Relaxed structures: RbClF

One point defect at a time was put into RbClF: F vacancy; Rb vacancy; F interstitial. The perfect cell has 30 atoms. Its lattice was held, and the atoms relaxed.

A neutral F vacancy in RbClF (I4/mmm), 30-atom cell, spin-polarized, relaxed in r2SCAN (VASP):
{"group": "I4", "cell": {"a": 8.893, "c": 18.704}, "sites": [["Cl", "2a", 0, 0, 0.0557], ["Cl", "2a", 0, 0, 0.1997], ["Cl", "8c", 0.0978, 0.7008, 0.5415], ["Cl", "8c", 0.1047, 0.7003, 0.6524], ["F", "2a", 0, 0, 0.9045], ["F", "8c", 0.094, 0.7043, 0.4131], ["F", "8c", 0.1087, 0.7013, 0.7831], ["Rb", "2a", 0, 0, 0.4376], ["Rb", "2a", 0, 0, 0.7622], ["Rb", "8c", 0.097, 0.7088, 0.9328], ["Rb", "8c", 0.1046, 0.6826, 0.266]]}

A neutral F vacancy in RbClF (I4/mmm), 30-atom cell, spin-polarized, relaxed in PBEsol (VASP):
{"group": "I4", "cell": {"a": 8.883, "c": 18.439}, "sites": [["Cl", "2a", 0, 0, 0.0538], ["Cl", "2a", 0, 0, 0.1987], ["Cl", "8c", 0.0977, 0.7008, 0.5404], ["Cl", "8c", 0.1035, 0.7002, 0.6538], ["F", "2a", 0, 0, 0.9048], ["F", "8c", 0.0943, 0.705, 0.4132], ["F", "8c", 0.1074, 0.7008, 0.7828], ["Rb", "2a", 0, 0, 0.4408], ["Rb", "2a", 0, 0, 0.7612], ["Rb", "8c", 0.0969, 0.709, 0.9342], ["Rb", "8c", 0.1048, 0.6842, 0.2646]]}

A neutral Rb vacancy in RbClF (I4/mmm), 30-atom cell, spin-polarized, relaxed in r2SCAN (VASP):
{"group": "I4", "cell": {"a": 8.893, "c": 18.704}, "sites": [["Cl", "2a", 0, 0, 0.0423], ["Cl", "2a", 0, 0, 0.154], ["Cl", "8c", 0.0963, 0.6898, 0.5413], ["Cl", "8c", 0.0982, 0.6965, 0.6524], ["F", "2a", 0, 0, 0.2726], ["F", "2a", 0, 0, 0.9126], ["F", "8c", 0.0996, 0.6732, 0.421], ["F", "8c", 0.1017, 0.7012, 0.7839], ["Rb", "2a", 0, 0, 0.7672], ["Rb", "8c", 0.0987, 0.6995, 0.274], ["Rb", "8c", 0.1175, 0.7045, 0.9317]]}

A neutral Rb vacancy in RbClF (I4/mmm), 30-atom cell, spin-polarized, relaxed in PBEsol (VASP):
{"group": "I4", "cell": {"a": 8.883, "c": 18.439}, "sites": [["Cl", "2a", 0, 0, 0.0404], ["Cl", "2a", 0, 0, 0.1543], ["Cl", "8c", 0.0977, 0.6895, 0.5407], ["Cl", "8c", 0.0992, 0.697, 0.654], ["F", "2a", 0, 0, 0.2732], ["F", "2a", 0, 0, 0.9131], ["F", "8c", 0.101, 0.6727, 0.4205], ["F", "8c", 0.1024, 0.7013, 0.7838], ["Rb", "2a", 0, 0, 0.7668], ["Rb", "8c", 0.0985, 0.6996, 0.2728], ["Rb", "8c", 0.1178, 0.7029, 0.9329]]}

A neutral F interstitial in RbClF (I4/mmm), 30-atom cell, spin-polarized, relaxed in r2SCAN (VASP):
{"group": "I4/m", "cell": {"a": 8.893, "c": 18.704}, "sites": [["Cl", "4e", 0, 0, 0.4443], ["Cl", "16i", 0.101, 0.6929, 0.0551], ["F", "2a", 0, 0, 0], ["F", "4e", 0, 0, 0.3149], ["F", "16i", 0.0996, 0.6982, 0.1835], ["Rb", "4e", 0, 0, 0.1619], ["Rb", "16i", 0.1014, 0.7012, 0.331]]}

A neutral F interstitial in RbClF (I4/mmm), 30-atom cell, spin-polarized, relaxed in PBEsol (VASP):
{"group": "I4/m", "cell": {"a": 8.883, "c": 18.439}, "sites": [["Cl", "4e", 0, 0, 0.4431], ["Cl", "16i", 0.1005, 0.69, 0.0561], ["F", "2a", 0, 0, 0], ["F", "4e", 0, 0, 0.3151], ["F", "16i", 0.0995, 0.6973, 0.1831], ["Rb", "4e", 0, 0, 0.1566], ["Rb", "16i", 0.1019, 0.702, 0.3318]]}
